Relaxed point defects in MgZn7O8 (P3m1)

Each is one defect in a periodic cell, named by the atoms that it adds and removes. Nearby atoms may have rearranged, and its site needn't be the most stable one. Unless it was free, the lattice is the bulk crystal's, which may come from another functional.

Cu in place of one Zn atom (CuMg6O48Zn41, charge -1), loosely relaxed in r2SCAN:
96
Lattice="0 0 10.3986 9.7165 5.6098 0 0 11.2197 0" pbc="T T T"
Zn 6.474 5.615 0
Zn 1.614 8.417 -0.001
Zn 4.874 8.409 0.002
Mg 6.477 11.22 0.008
Zn 8.098 14.023 0
O 1.622 2.801 1.922
O 9.705 5.607 1.949
O 4.855 2.802 1.97
O 0 5.614 1.97
O 3.228 5.618 1.956
O 6.468 5.612 1.983
O 1.616 8.422 1.983
O 4.86 8.413 1.982
O 8.102 8.411 1.97
O 3.242 11.221 1.97
O 6.477 11.216 1.97
O 8.094 14.022 1.982
Zn 1.612 0.949 2.604
Zn 0.027 3.729 2.619
Zn 3.215 3.733 2.608
Zn 6.467 3.737 2.607
Zn 1.613 6.546 2.611
Zn 4.84 6.541 2.614
Zn 8.099 6.545 2.605
Zn 6.488 9.342 2.61
Zn 3.242 9.358 2.607
Zn 8.101 12.147 2.615
Zn 4.855 12.158 2.609
Zn 9.711 14.97 2.612
O 3.318 3.818 4.543
O 1.594 12.043 4.538
O 4.842 6.547 4.59
O 8.091 6.532 4.581
O 1.624 6.557 4.587
O 3.249 9.344 4.584
O 6.477 9.363 4.584
O 9.697 9.354 4.561
O 4.882 12.143 4.584
O 8.089 12.147 4.589
O 6.483 14.954 4.584
O 9.703 14.971 4.587
Cu 1.766 2.728 5.203
Zn 4.829 2.801 5.191
Zn 0.014 5.578 5.182
Mg 3.225 5.619 5.209
Zn 6.467 5.611 5.191
Mg 9.704 5.615 5.203
Zn 1.61 8.428 5.191
Zn 4.877 8.413 5.196
Zn 8.12 8.416 5.181
Zn 3.23 11.245 5.187
Mg 6.485 11.215 5.204
Zn 8.102 14.013 5.196
O 3.241 5.625 7.177
O 6.477 5.614 7.18
O 9.708 5.606 7.171
O 1.616 8.42 7.18
O 4.86 8.417 7.183
O 8.083 8.418 7.174
O 3.24 11.215 7.181
O 6.475 11.224 7.17
O 9.712 11.238 7.174
O 4.864 14.026 7.182
O 8.096 14.028 7.184
O 1.619 2.81 7.26
Zn 1.617 0.946 7.786
Zn 0.004 3.746 7.761
Zn 3.234 3.742 7.79
Zn 6.475 3.744 7.799
Zn 1.614 6.548 7.803
Zn 4.861 6.55 7.808
Zn 8.097 6.554 7.801
Zn 3.239 9.35 7.798
Zn 6.476 9.354 7.805
Zn 4.851 12.159 7.803
Zn 8.096 12.157 7.803
Zn 9.715 14.962 7.805
O 6.473 3.739 9.781
O 3.246 3.764 9.78
O 1.629 6.548 9.781
O 4.848 6.541 9.786
O 8.101 6.538 9.781
O 3.244 9.343 9.78
O 6.477 9.367 9.783
O 9.701 9.367 9.761
O 1.607 12.132 9.779
O 4.871 12.144 9.782
O 8.078 12.154 9.782
O 9.712 14.97 9.784
Zn 1.618 2.804 10.341
Zn 4.838 2.797 10.391
Mg 3.235 5.614 10.396
Mg 9.712 5.611 10.391
Zn 8.097 8.415 10.39
Zn 3.237 11.225 10.391
Zn 9.715 11.236 10.39

Cu in place of one Zn atom (CuMg6O48Zn41, charge +1, atomic moments summing to 1.9 μB), loosely relaxed in r2SCAN:
96
Lattice="0 0 10.3986 9.7165 5.6098 0 0 11.2197 0" pbc="T T T"
Zn 8.102 8.413 0.014
O 0.008 0.011 1.964
O 4.839 2.806 1.971
O 1.565 2.856 1.991
O 0.038 5.604 1.955
O 3.251 5.613 1.954
O 6.488 5.609 1.972
O 1.626 8.422 1.972
O 4.878 8.422 1.972
O 8.147 8.429 2.036
O 3.233 11.244 1.977
O 6.496 11.219 1.96
O 8.106 14.013 1.975
Zn 1.615 0.949 2.606
Zn 3.243 3.757 2.602
Zn 4.87 6.548 2.603
Zn 8.1 6.521 2.614
Zn 1.654 6.564 2.597
Zn 0.006 9.356 2.604
Zn 3.248 9.362 2.593
Zn 6.472 9.361 2.613
Cu 9.702 9.394 2.612
Zn 4.871 12.155 2.603
Zn 8.11 12.151 2.598
Zn 6.477 14.951 2.592
O 9.678 9.31 4.534
O 1.6 0.933 4.575
O 3.215 3.748 4.573
O 1.62 6.523 4.57
O 4.848 6.532 4.575
O 8.106 6.526 4.58
O 3.236 9.344 4.569
O 6.469 9.361 4.578
O 4.864 12.144 4.576
O 8.087 12.134 4.568
O 6.468 14.946 4.569
O 9.714 14.967 4.578
Zn 1.621 2.791 5.203
Zn 4.836 2.795 5.189
Mg 3.239 5.608 5.197
Zn 6.473 5.602 5.194
Zn 1.611 8.405 5.19
Zn 4.857 8.399 5.197
Zn 8.049 8.382 5.21
Zn 3.235 11.221 5.191
Mg 6.47 11.218 5.207
Zn 9.71 11.223 5.182
Zn 8.101 14.015 5.187
Mg 9.715 16.821 5.211
O 0.002 0 7.176
O 1.609 2.811 7.173
O 4.85 2.804 7.171
O 0 5.597 7.154
O 3.238 5.607 7.16
O 6.48 5.606 7.177
O 1.617 8.411 7.17
O 4.858 8.415 7.178
O 8.092 8.408 7.179
O 3.232 11.223 7.174
O 6.478 11.215 7.173
O 8.098 14.016 7.17
Zn 1.617 0.937 7.807
Zn 3.239 3.742 7.803
Zn 1.621 6.543 7.793
Zn 4.859 6.543 7.797
Zn 8.097 6.535 7.81
Zn 3.236 9.35 7.794
Zn 6.472 9.346 7.81
Zn 9.704 9.345 7.805
Zn 4.855 12.154 7.799
Zn 8.098 12.151 7.798
Zn 6.476 14.952 7.792
Zn 9.714 14.956 7.801
O 1.61 0.942 9.792
O 3.229 3.751 9.786
O 1.641 6.545 9.771
O 4.858 6.54 9.775
O 8.113 6.552 9.796
O 0.001 9.362 9.781
O 3.249 9.352 9.779
O 6.501 9.357 9.796
O 9.713 9.356 9.787
O 4.871 12.145 9.779
O 8.097 12.147 9.779
O 6.477 14.955 9.776
Zn 1.621 2.807 10.382
Zn 0.015 5.635 10.361
Mg 3.25 5.616 10.383
Zn 6.48 5.612 10.382
Zn 1.618 8.417 10.383
Zn 4.877 8.408 10.378
Mg 0.003 11.217 10.393
Zn 3.242 11.227 10.385
Mg 6.481 11.223 10.388
Zn 4.846 14.016 10.377
Zn 8.103 14.023 10.383

Cu in place of one Zn atom (CuMg6O48Zn41, charge +3, atomic moments summing to 1.9 μB), relaxed in r2SCAN:
96
Lattice="0 0 10.3986 9.7165 5.6098 0 0 11.2197 0" pbc="T T T"
O 0 0.004 1.969
O 1.578 2.798 2.005
O 4.847 2.804 1.971
O 3.226 5.6 1.971
O 6.49 5.627 1.976
O 1.613 8.399 1.976
O 4.878 8.413 1.971
O 8.161 8.456 1.992
O 3.236 11.214 1.974
O 6.476 11.217 1.964
O 9.684 11.185 2.004
O 8.094 14.027 1.972
Zn 3.251 3.74 2.608
Zn 6.472 3.746 2.594
Cu 0.025 3.756 2.591
Zn 1.624 6.545 2.61
Zn 4.854 6.542 2.604
Zn 8.107 6.54 2.61
Zn 3.243 9.339 2.594
Zn 0 9.352 2.606
Zn 6.472 9.361 2.605
Zn 1.623 12.119 2.616
Zn 4.856 12.153 2.604
Zn 8.062 12.177 2.606
O 0.016 3.752 4.497
O 1.608 0.934 4.581
O 6.473 3.741 4.572
O 3.231 3.752 4.573
O 1.622 6.533 4.575
O 4.853 6.539 4.578
O 8.112 6.551 4.578
O 3.247 9.343 4.572
O 0.001 9.356 4.58
O 6.494 9.362 4.572
O 4.861 12.147 4.577
O 8.085 12.149 4.573
Zn 1.645 2.794 5.193
Mg 3.241 5.613 5.205
Zn 6.478 5.616 5.189
Zn 1.614 8.411 5.188
Zn 4.876 8.408 5.184
Zn 8.085 8.408 5.192
Mg 0 11.213 5.207
Zn 3.238 11.22 5.19
Mg 6.471 11.223 5.204
Zn 9.71 11.254 5.19
Zn 4.844 14.013 5.185
Zn 8.1 14.025 5.188
O 0 0.001 7.18
O 1.614 2.807 7.163
O 4.856 2.806 7.172
O -0.001 5.603 7.16
O 3.236 5.607 7.18
O 6.484 5.613 7.176
O 1.623 8.408 7.176
O 4.867 8.413 7.172
O 8.11 8.42 7.162
O 3.237 11.216 7.176
O 6.48 11.218 7.177
O 8.097 14.025 7.174
Zn 0.006 3.744 7.805
Zn 3.244 3.737 7.805
Zn 6.477 3.739 7.793
Zn 1.618 6.543 7.806
Zn 4.861 6.544 7.801
Zn 8.102 6.547 7.807
Zn 0.004 9.347 7.802
Zn 3.244 9.346 7.793
Zn 6.482 9.35 7.804
Zn 1.621 12.151 7.804
Zn 4.857 12.155 7.801
Zn 8.098 12.156 7.8
O 1.61 0.937 9.784
O 0.003 3.748 9.782
O 3.224 3.741 9.786
O 6.47 3.741 9.774
O 1.614 6.533 9.788
O 4.85 6.535 9.775
O 8.105 6.551 9.789
O 3.243 9.342 9.774
O 6.49 9.353 9.785
O 4.859 12.145 9.776
O 8.09 12.15 9.781
O 9.715 14.965 9.777
Zn 1.621 2.797 10.383
Mg 3.237 5.608 10.395
Zn 6.476 5.615 10.386
Zn 1.611 8.412 10.385
Zn 4.872 8.403 10.38
Zn 8.096 8.414 10.378
Mg 0 11.213 10.393
Zn 3.237 11.22 10.384
Mg 6.471 11.222 10.389
Zn 9.706 11.238 10.38
Zn 4.843 14.01 10.38
Zn 8.099 14.026 10.382

Cu in place of one Zn atom (CuMg6O48Zn41, charge -3), relaxed in r2SCAN:
96
Lattice="0 0 10.3986 9.7165 5.6098 0 0 11.2197 0" pbc="T T T"
Zn 0.004 5.614 0.004
Zn 6.478 5.61 0.006
Zn 1.615 8.412 0.007
Zn 4.873 8.406 0.01
Mg 6.483 11.215 0.015
Zn 8.103 14.019 0.009
O 1.632 2.798 1.911
O 9.711 16.824 1.945
O 0.005 5.606 1.98
O 3.237 5.616 1.95
O 6.474 5.607 1.988
O 1.626 8.417 1.99
O 4.871 8.414 1.99
O 8.112 8.403 1.974
O 3.256 11.221 1.97
O 6.489 11.209 1.973
O 4.862 14.016 1.97
O 8.104 14.02 1.989
Zn 1.621 0.949 2.595
Zn 0.04 3.717 2.625
Zn 3.224 3.731 2.61
Zn 1.622 6.538 2.611
Zn 4.846 6.54 2.615
Zn 8.105 6.537 2.611
Zn 6.501 9.336 2.616
Zn 0.006 9.36 2.615
Zn 3.249 9.36 2.616
Zn 8.106 12.147 2.617
Zn 4.869 12.155 2.612
Zn 6.473 14.95 2.612
O 3.334 3.833 4.539
O 1.596 12.001 4.522
O 4.847 6.548 4.592
O 8.097 6.52 4.586
O 1.631 6.554 4.587
O 3.256 9.343 4.591
O 6.493 9.358 4.591
O 9.7 9.359 4.563
O 4.901 12.137 4.587
O 8.094 12.141 4.592
O 6.488 14.944 4.587
O 9.703 14.968 4.591
Cu 1.794 2.671 5.207
Zn 4.822 2.798 5.194
Zn 0.022 5.576 5.187
Mg 3.231 5.62 5.211
Zn 6.468 5.6 5.192
Mg 9.709 5.61 5.211
Zn 1.613 8.426 5.191
Zn 4.884 8.414 5.2
Zn 8.141 8.404 5.184
Mg 6.498 11.208 5.211
Zn 3.244 11.252 5.194
Zn 8.105 14.007 5.203
O 0.001 5.628 7.177
O 3.248 5.624 7.175
O 6.483 5.609 7.181
O 1.622 8.416 7.18
O 4.865 8.414 7.186
O 8.088 8.411 7.176
O 3.249 11.212 7.186
O 6.485 11.217 7.173
O 4.872 14.021 7.185
O 8.105 14.023 7.189
O 9.714 16.824 7.174
O 1.624 2.812 7.283
Zn 1.622 0.946 7.782
Zn 0.005 3.744 7.759
Zn 3.242 3.74 7.785
Zn 1.62 6.544 7.806
Zn 4.868 6.547 7.81
Zn 8.102 6.549 7.804
Zn 3.242 9.346 7.803
Zn 6.481 9.346 7.809
Zn 0.007 9.351 7.808
Zn 4.861 12.155 7.806
Zn 8.103 12.153 7.813
Zn 6.482 14.959 7.802
O 3.254 3.763 9.781
O 1.633 6.54 9.786
O 4.851 6.537 9.788
O 8.106 6.533 9.783
O 3.244 9.339 9.784
O 6.478 9.364 9.789
O 9.699 9.362 9.76
O 1.607 12.127 9.779
O 4.878 12.135 9.786
O 8.083 12.146 9.792
O 6.478 14.954 9.784
O 9.715 14.968 9.787
Zn 1.62 2.803 10.329
Mg 3.241 5.61 10.396
Zn 8.099 8.411 10.395
Mg 0 11.217 10.391
Zn 3.238 11.222 10.393
Zn 4.843 14.011 10.391

Cu in place of one Zn atom (CuMg6O48Zn41, charge +2, atomic moments summing to 2.9 μB), loosely relaxed in r2SCAN:
96
Lattice="0 0 10.3986 9.7165 5.6098 0 0 11.2197 0" pbc="T T T"
O 0 0.002 1.965
O 1.577 2.794 2.004
O 4.844 2.805 1.971
O 3.227 5.602 1.966
O 6.49 5.628 1.976
O 1.614 8.401 1.977
O 4.882 8.414 1.972
O 8.165 8.453 1.989
O 3.236 11.214 1.974
O 6.475 11.218 1.96
O 9.685 11.194 2.001
O 8.092 14.028 1.972
Zn 3.246 3.741 2.607
Zn 6.468 3.747 2.595
Cu 0.024 3.76 2.592
Zn 1.624 6.546 2.609
Zn 4.853 6.542 2.605
Zn 8.107 6.539 2.609
Zn 3.245 9.337 2.594
Zn 6.478 9.36 2.603
Zn 1.622 12.118 2.615
Zn 4.855 12.153 2.603
Zn 8.063 12.177 2.606
Zn 9.714 14.96 2.606
O 0.018 3.753 4.498
O 1.606 0.932 4.581
O 6.471 3.74 4.57
O 3.231 3.753 4.572
O 1.626 6.534 4.575
O 4.852 6.537 4.577
O 8.115 6.55 4.576
O 3.247 9.342 4.571
O 0 9.359 4.58
O 6.495 9.363 4.57
O 4.863 12.145 4.576
O 8.083 12.147 4.573
Zn 1.645 2.793 5.195
Mg 3.242 5.613 5.207
Zn 6.48 5.616 5.193
Zn 1.616 8.413 5.193
Zn 4.878 8.406 5.188
Zn 8.088 8.41 5.192
Mg -0.001 11.214 5.21
Zn 3.239 11.218 5.193
Mg 6.471 11.222 5.207
Zn 9.712 11.255 5.191
Zn 4.844 14.013 5.189
Zn 8.099 14.025 5.192
O 0 0.001 7.177
O 1.613 2.808 7.162
O 4.854 2.805 7.173
O 0 5.604 7.158
O 3.236 5.607 7.176
O 6.484 5.613 7.176
O 1.621 8.408 7.176
O 4.867 8.413 7.172
O 8.11 8.42 7.16
O 3.235 11.217 7.175
O 6.479 11.217 7.174
O 8.097 14.022 7.174
Zn 0.004 3.744 7.803
Zn 3.242 3.738 7.804
Zn 6.476 3.739 7.793
Zn 1.62 6.543 7.805
Zn 4.86 6.543 7.801
Zn 8.099 6.545 7.805
Zn 0.001 9.346 7.802
Zn 3.243 9.345 7.794
Zn 6.48 9.348 7.803
Zn 1.619 12.151 7.804
Zn 4.855 12.154 7.801
Zn 8.097 12.155 7.8
O 1.609 0.936 9.787
O 0.004 3.749 9.781
O 3.222 3.744 9.788
O 6.47 3.739 9.776
O 1.617 6.533 9.789
O 4.849 6.535 9.779
O 8.108 6.551 9.789
O 3.243 9.343 9.777
O 6.492 9.354 9.786
O 4.862 12.144 9.778
O 8.09 12.149 9.783
O 9.715 14.967 9.78
Zn 1.62 2.798 10.384
Mg 3.239 5.609 10.392
Zn 6.476 5.614 10.385
Zn 1.612 8.413 10.386
Zn 4.871 8.403 10.38
Zn 8.099 8.414 10.377
Mg 0 11.214 10.391
Zn 3.237 11.22 10.383
Mg 6.472 11.221 10.387
Zn 9.708 11.239 10.381
Zn 4.843 14.012 10.378
Zn 8.098 14.026 10.382

Cu in place of one Zn atom (CuMg6O48Zn41, atomic moments summing to 1 μB), relaxed in r2SCAN:
96
Lattice="0 0 10.3986 9.7165 5.6098 0 0 11.2197 0" pbc="T T T"
Zn 4.837 2.803 0.001
Mg 9.71 5.609 -0.001
Zn 3.233 11.224 0.002
Mg 6.472 11.223 0
O 1.626 2.804 1.973
O 4.837 2.816 1.989
O 3.227 5.628 1.96
O 6.465 5.614 1.978
O 9.703 5.613 1.965
O 1.609 8.425 1.978
O 4.858 8.422 1.976
O 8.088 8.418 1.964
O 3.221 11.229 1.99
O 6.464 11.23 1.968
O 9.71 11.229 1.961
O 8.087 14.024 1.978
Zn 1.597 0.94 2.611
Zn 6.468 3.743 2.599
Zn 3.224 3.769 2.61
Zn 1.607 6.555 2.605
Zn 4.848 6.553 2.608
Zn 8.085 6.55 2.6
Zn 3.236 9.352 2.596
Zn 6.475 9.357 2.604
Zn 9.713 9.354 2.569
Zn 4.844 12.162 2.609
Zn 8.092 12.154 2.605
Zn 9.704 14.965 2.606
O 0.032 3.719 4.534
O 1.551 0.905 4.602
O 6.471 3.742 4.581
O 3.237 3.821 4.598
O 8.09 6.546 4.578
O 1.616 6.556 4.582
O 4.842 6.559 4.585
O 3.237 9.357 4.577
O 6.489 9.376 4.581
O 8.086 12.138 4.584
O 4.84 12.163 4.589
O 9.702 14.975 4.583
Cu 1.715 2.75 5.138
Zn 4.834 2.821 5.197
Zn 0.006 5.587 5.177
Zn 6.466 5.626 5.19
Mg 9.669 5.6 5.223
Mg 3.228 5.661 5.222
Zn 1.605 8.427 5.192
Zn 4.878 8.43 5.191
Zn 8.117 8.424 5.177
Zn 3.214 11.227 5.204
Mg 6.462 11.233 5.197
Zn 8.099 14.013 5.19
O 1.671 2.774 7.151
O 4.86 2.805 7.176
O 0.004 5.599 7.166
O 3.239 5.622 7.182
O 6.477 5.607 7.175
O 9.709 5.606 7.182
O 1.617 8.417 7.177
O 4.869 8.416 7.176
O 8.109 8.415 7.165
O 3.241 11.211 7.181
O 6.471 11.222 7.162
O 8.099 14.014 7.175
Zn 0.041 3.716 7.752
Zn 3.247 3.747 7.804
Zn 1.609 6.549 7.806
Zn 8.091 6.549 7.803
Zn 4.865 6.55 7.809
Zn 3.244 9.341 7.801
Zn 6.492 9.352 7.798
Zn 1.62 12.143 7.807
Zn 8.099 12.141 7.798
Zn 4.853 12.158 7.808
Zn 6.481 14.954 7.798
Zn 9.711 14.956 7.806
O 0.009 3.735 9.744
O 6.47 3.735 9.779
O 3.235 3.76 9.782
O 1.624 6.544 9.781
O 4.848 6.542 9.784
O 8.102 6.538 9.78
O 3.244 9.348 9.781
O 6.485 9.369 9.777
O 1.604 12.144 9.785
O 8.081 12.147 9.778
O 4.861 12.151 9.787
O 9.712 14.971 9.783
Zn 1.629 2.799 10.387
Mg 3.235 5.618 10.394
Zn 6.474 5.613 10.392
Zn 1.613 8.415 10.392
Zn 4.879 8.413 10.39
Zn 8.099 8.415 10.379
Zn 9.713 11.222 10.375
Zn 8.1 14.018 10.391
